Relaxed structures: Fm-3m NaI(100) on P-3m1 CaMg2As2(0001)

5 cells of NaI(100) on 6 of CaMg2As2(0001), with [011] along [11-20]; the film is strained by −0.1% and −3.9% in the plane and +1.1% along its normal. The learned potential PET-MAD placed the film on the substrate, for up to three pairs of terminations. DFT then relaxed up to 6 Å on each side of the interface, with the rest of the substrate held and the rest of the film rigid, and the same atoms of each slab alone.

The interface (36 As, 18 Ca, 30 I, 36 Mg and 30 Na atoms), relaxed in r2SCAN+rVV10:
150
Lattice="4.3354 0 0 0 22.5276 0 0 0 51.84" pbc="T T F"
Mg 2.165 1.256 6.82
Mg 4.333 5.011 6.82
Mg 2.165 8.765 6.82
Mg 4.333 12.52 6.82
Mg 2.165 16.274 6.82
Mg 4.333 20.029 6.82
As 4.334 2.506 7.439
As 2.166 6.261 7.439
As 4.334 10.015 7.439
As 2.166 13.77 7.439
As 4.334 17.525 7.439
As 2.166 21.279 7.439
Ca 0.004 0.004 9.273
Ca 2.171 3.759 9.273
Ca 0.004 7.513 9.273
Ca 2.171 11.268 9.273
Ca 0.004 15.023 9.273
Ca 2.171 18.777 9.273
As 2.168 1.251 11.02
As 0 5.006 11.02
As 2.168 8.76 11.02
As 0 12.515 11.02
As 2.168 16.269 11.02
As 0 20.024 11.02
Mg 0 2.503 11.839
Mg 2.168 6.258 11.839
Mg 0 10.012 11.839
Mg 2.168 13.767 11.839
Mg 0 17.521 11.839
Mg 2.168 21.276 11.839
Mg 2.168 1.252 13.741
Mg 0 5.006 13.741
Mg 2.168 8.761 13.741
Mg 0 12.515 13.741
Mg 2.168 16.27 13.741
Mg 0 20.024 13.741
As 0 2.503 14.559
As 2.168 6.258 14.559
As 0 10.012 14.559
As 2.168 13.767 14.559
As 0 17.521 14.559
As 2.168 21.276 14.559
Ca 0 0 16.34
Ca 2.168 3.755 16.34
Ca 0 7.509 16.34
Ca 2.168 11.264 16.34
Ca 0 15.018 16.34
Ca 2.168 18.773 16.34
As 2.168 1.252 18.12
As 0 5.006 18.12
As 2.168 8.761 18.12
As 0 12.515 18.12
As 2.168 16.27 18.12
As 0 20.024 18.12
Mg 0 2.503 18.938
Mg 2.168 6.258 18.938
Mg 0 10.012 18.938
Mg 2.168 13.767 18.938
Mg 0 17.521 18.938
Mg 2.168 21.276 18.938
Mg 2.168 1.252 20.84
Mg 0 5.006 20.84
Mg 2.168 8.761 20.84
Mg 0 12.515 20.84
Mg 2.168 16.27 20.84
Mg 0 20.024 20.84
As 4.33 10.001 21.65
As 2.167 13.761 21.615
As 0.001 17.531 21.619
As 4.333 2.505 21.693
As 2.173 6.261 21.688
As 2.171 21.284 21.668
Ca 4.327 15.056 23.305
Ca 2.15 11.258 23.357
Ca 2.184 18.767 23.41
Ca 2.162 3.752 23.511
Ca 0.022 7.521 23.473
Ca 0.004 22.498 23.505
As 0.05 12.587 25.064
As 2.095 16.26 25.067
As 2.043 8.873 25.348
As 0.108 19.916 25.265
As 2.053 1.182 25.422
As 0.133 5.046 25.391
Mg 2.225 13.795 25.634
Mg 4.195 10.18 25.879
Mg 4.253 17.39 25.87
Mg 2.32 6.382 26.025
Mg 2.291 21.149 26
Mg 4.207 2.523 26.06
Na 1.222 0.594 28.674
Na 1.133 4.907 28.866
Na 1.3 9.339 28.862
I 3.389 11.633 28.928
I 3.496 16.352 28.901
I 3.412 2.742 29.026
I 3.326 7.101 28.965
Na 1.165 13.964 29.029
Na 1.214 18.662 28.952
I 3.27 20.904 28.996
I 1.195 0.512 32.144
I 1.2 9.459 32.13
I 1.231 14.005 32.14
I 1.213 18.545 32.146
Na 3.373 2.733 32.244
I 1.206 4.974 32.157
Na 3.366 7.206 32.205
Na 3.381 11.702 32.162
Na 3.395 16.294 32.166
Na 3.363 20.823 32.219
Na 1.205 0.484 35.39
I 3.373 2.736 35.39
Na 1.205 4.989 35.39
I 3.373 7.242 35.39
Na 1.205 9.495 35.39
I 3.373 11.748 35.39
Na 1.205 14 35.39
I 3.373 16.253 35.39
Na 1.205 18.506 35.39
I 3.373 20.759 35.39
I 1.205 0.484 38.617
Na 3.373 2.736 38.617
I 1.205 4.989 38.617
Na 3.373 7.242 38.617
I 1.205 9.495 38.617
Na 3.373 11.748 38.617
I 1.205 14 38.617
Na 3.373 16.253 38.617
I 1.205 18.506 38.617
Na 3.373 20.759 38.617
I 3.376 2.736 41.798
I 3.376 7.242 41.798
I 3.376 11.748 41.798
I 3.376 16.253 41.798
I 3.376 20.759 41.798
Na 1.214 0.486 41.871
Na 1.214 4.992 41.871
Na 1.214 9.497 41.871
Na 1.214 14.003 41.871
Na 1.214 18.508 41.871
Na 3.383 2.736 44.913
Na 3.383 7.241 44.913
Na 3.383 11.747 44.913
Na 3.383 16.252 44.913
Na 3.383 20.758 44.913
I 1.214 0.482 45.111
I 1.214 4.988 45.111
I 1.214 9.493 45.111
I 1.214 13.999 45.111
I 1.214 18.504 45.111

The strained slab of Fm-3m NaI(100) alone (30 I and 30 Na atoms), relaxed in r2SCAN+rVV10:
60
Lattice="4.3354 0 0 0 22.5276 0 0 0 30.24" pbc="T T F"
I 3.37 2.74 7.014
I 3.375 7.248 7.024
I 3.364 11.754 7.026
I 3.366 16.258 7.016
I 3.356 20.765 7.018
Na 1.181 0.49 7.211
Na 1.21 4.992 7.215
Na 1.199 9.5 7.216
Na 1.199 14.004 7.212
Na 1.192 18.509 7.204
Na 3.366 2.741 10.237
Na 3.364 7.248 10.247
Na 3.362 16.261 10.237
Na 3.364 20.764 10.241
I 1.196 0.493 10.322
I 1.197 4.996 10.324
I 1.193 9.502 10.329
Na 3.362 11.756 10.252
I 1.192 14.012 10.325
I 1.193 18.512 10.321
Na 1.192 0.492 13.505
I 3.36 2.744 13.505
Na 1.192 4.997 13.505
I 3.36 7.25 13.505
Na 1.192 9.503 13.505
I 3.36 11.756 13.505
Na 1.192 14.008 13.505
I 3.36 16.261 13.505
Na 1.192 18.514 13.505
I 3.36 20.767 13.505
I 1.192 0.492 16.732
Na 3.36 2.744 16.732
I 1.192 4.997 16.732
Na 3.36 7.25 16.732
I 1.192 9.503 16.732
Na 3.36 11.756 16.732
I 1.192 14.008 16.732
Na 3.36 16.261 16.732
I 1.192 18.514 16.732
Na 3.36 20.767 16.732
I 3.363 2.744 19.912
I 3.363 7.25 19.912
I 3.363 11.756 19.912
I 3.363 16.261 19.912
I 3.363 20.767 19.912
Na 1.2 0.494 19.985
Na 1.2 4.999 19.985
Na 1.2 9.505 19.985
Na 1.2 14.01 19.985
Na 1.2 18.516 19.985
Na 3.37 2.744 23.027
Na 3.37 7.249 23.027
Na 3.37 11.755 23.027
Na 3.37 16.26 23.027
Na 3.37 20.766 23.027
I 1.201 0.49 23.226
I 1.201 4.995 23.226
I 1.201 9.501 23.226
I 1.201 14.007 23.226
I 1.201 18.512 23.226
